Relaxed structures: Sb3Se4

A uniaxial stress strained Sb3Se4 along [11-20]. Positive strain is tensile. The atoms and the rest of the lattice relaxed, so that the only stress is the imposed one.

Sb3Se4 (R-3m), relaxed in rev-vdW-DF2 (VASP):
{"group": "R-3m", "cell": {"a": 4.231, "c": 36.731}, "sites": [["Sb", "3a", 0, 0, 0], ["Sb", "6c", 0, 0, 0.4283], ["Se", "6c", 0, 0, 0.1335], ["Se", "6c", 0, 0, 0.2894]]}

Sb3Se4 (R-3m), relaxed in vdW-DF (SIESTA):
{"group": "R-3m", "cell": {"a": 4.348, "c": 38.978}, "sites": [["Sb", "3a", 0, 0, 0], ["Sb", "6c", 0, 0, 0.428], ["Se", "6c", 0, 0, 0.1313], ["Se", "6c", 0, 0, 0.2905]]}

Sb3Se4 (R-3m), -1.2% uniaxial strain along [11-20], relaxed in r2SCAN+D3(BJ) (VASP):
{"group": "C2/m", "cell": {"a": 7.393, "b": 4.147, "c": 12.653, "beta": 101.69}, "sites": [["Sb", "2a", 0, 0, 0], ["Sb", "4i", 0.0555, 0.5, 0.7199], ["Se", "4i", 0.136, 0, 0.392], ["Se", "4i", 0.2085, 0.5, 0.1293]]}

Sb3Se4 (R-3m), -1.2% uniaxial strain along [11-20], relaxed in rev-vdW-DF2 (VASP):
{"group": "C2/m", "cell": {"a": 7.41, "b": 4.18, "c": 12.483, "beta": 100.87}, "sites": [["Sb", "2a", 0, 0, 0], ["Sb", "4i", 0.0685, 0.5, 0.7151], ["Se", "4i", 0.135, 0, 0.4006], ["Se", "4i", 0.2108, 0.5, 0.1318]]}

Sb3Se4 (R-3m), -1.2% uniaxial strain along [11-20], relaxed in vdW-DF (SIESTA):
{"group": "C2/m", "cell": {"a": 7.65, "b": 4.296, "c": 13.25, "beta": 101.3}, "sites": [["Sb", "2a", 0, 0, 0], ["Sb", "4i", 0.0566, 0.5, 0.7162], ["Se", "4i", 0.1353, 0, 0.3941], ["Se", "4i", 0.2072, 0.5, 0.1288]]}

Sb3Se4 (R-3m), -2.4% uniaxial strain along [11-20], relaxed in r2SCAN+D3(BJ) (VASP):
{"group": "C2/m", "cell": {"a": 7.489, "b": 4.096, "c": 12.754, "beta": 101.93}, "sites": [["Sb", "2a", 0, 0, 0], ["Sb", "4i", 0.0439, 0.5, 0.7205], ["Se", "4i", 0.1407, 0, 0.392], ["Se", "4i", 0.2074, 0.5, 0.1295]]}

Sb3Se4 (R-3m), -2.4% uniaxial strain along [11-20], relaxed in rev-vdW-DF2 (VASP):
{"group": "C2/m", "cell": {"a": 7.474, "b": 4.129, "c": 12.516, "beta": 100.46}, "sites": [["Sb", "2a", 0, 0, 0], ["Sb", "4i", 0.0657, 0.5, 0.715], ["Se", "4i", 0.1363, 0, 0.4006], ["Se", "4i", 0.2109, 0.5, 0.1318]]}

Sb3Se4 (R-3m), -2.4% uniaxial strain along [11-20], relaxed in vdW-DF (SIESTA):
{"group": "C2/m", "cell": {"a": 7.729, "b": 4.244, "c": 13.323, "beta": 101.42}, "sites": [["Sb", "2a", 0, 0, 0], ["Sb", "4i", 0.0472, 0.5, 0.7171], ["Se", "4i", 0.1397, 0, 0.3937], ["Se", "4i", 0.2065, 0.5, 0.1289]]}

Sb3Se4 (R-3m), -3.6% uniaxial strain along [11-20], relaxed in r2SCAN+D3(BJ) (VASP):
{"group": "C2/m", "cell": {"a": 7.554, "b": 4.046, "c": 12.856, "beta": 101.83}, "sites": [["Sb", "2a", 0, 0, 0], ["Sb", "4i", 0.0374, 0.5, 0.7215], ["Se", "4i", 0.1431, 0, 0.3917], ["Se", "4i", 0.2065, 0.5, 0.1296]]}

Sb3Se4 (R-3m), -3.6% uniaxial strain along [11-20], relaxed in rev-vdW-DF2 (VASP):
{"group": "C2/m", "cell": {"a": 7.533, "b": 4.078, "c": 12.547, "beta": 99.95}, "sites": [["Sb", "2a", 0, 0, 0], ["Sb", "4i", 0.0637, 0.5, 0.7148], ["Se", "4i", 0.1375, 0, 0.4009], ["Se", "4i", 0.2113, 0.5, 0.1319]]}

Sb3Se4 (R-3m), -3.6% uniaxial strain along [11-20], relaxed in vdW-DF (SIESTA):
{"group": "C2/m", "cell": {"a": 7.794, "b": 4.192, "c": 13.417, "beta": 101.33}, "sites": [["Sb", "2a", 0, 0, 0], ["Sb", "4i", 0.0413, 0.5, 0.7186], ["Se", "4i", 0.1419, 0, 0.3928], ["Se", "4i", 0.2059, 0.5, 0.1287]]}

Sb3Se4 (R-3m), -3.6% uniaxial strain along [11-20], other dimensions held, relaxed in r2SCAN+D3(BJ) (VASP):
{"group": "C2/m", "cell": {"a": 7.269, "b": 4.046, "c": 12.604, "beta": 101.08}, "sites": [["Sb", "2a", 0, 0, 0], ["Sb", "4i", 0.0578, 0.5, 0.7168], ["Se", "4i", 0.1345, 0, 0.3985], ["Se", "4i", 0.2078, 0.5, 0.132]]}

Sb3Se4 (R-3m), -3.6% uniaxial strain along [11-20], other dimensions held, relaxed in rev-vdW-DF2 (VASP):
{"group": "C2/m", "cell": {"a": 7.328, "b": 4.078, "c": 12.484, "beta": 101.28}, "sites": [["Sb", "2a", 0, 0, 0], ["Sb", "4i", 0.0625, 0.5, 0.7129], ["Se", "4i", 0.14, 0, 0.4059], ["Se", "4i", 0.2118, 0.5, 0.134]]}

Sb3Se4 (R-3m), -3.6% uniaxial strain along [11-20], other dimensions held, relaxed in vdW-DF (SIESTA):
{"group": "C2/m", "cell": {"a": 7.532, "b": 4.192, "c": 13.232, "beta": 100.94}, "sites": [["Sb", "2a", 0, 0, 0], ["Sb", "4i", 0.0567, 0.5, 0.714], ["Se", "4i", 0.1369, 0, 0.3996], ["Se", "4i", 0.2083, 0.5, 0.1309]]}
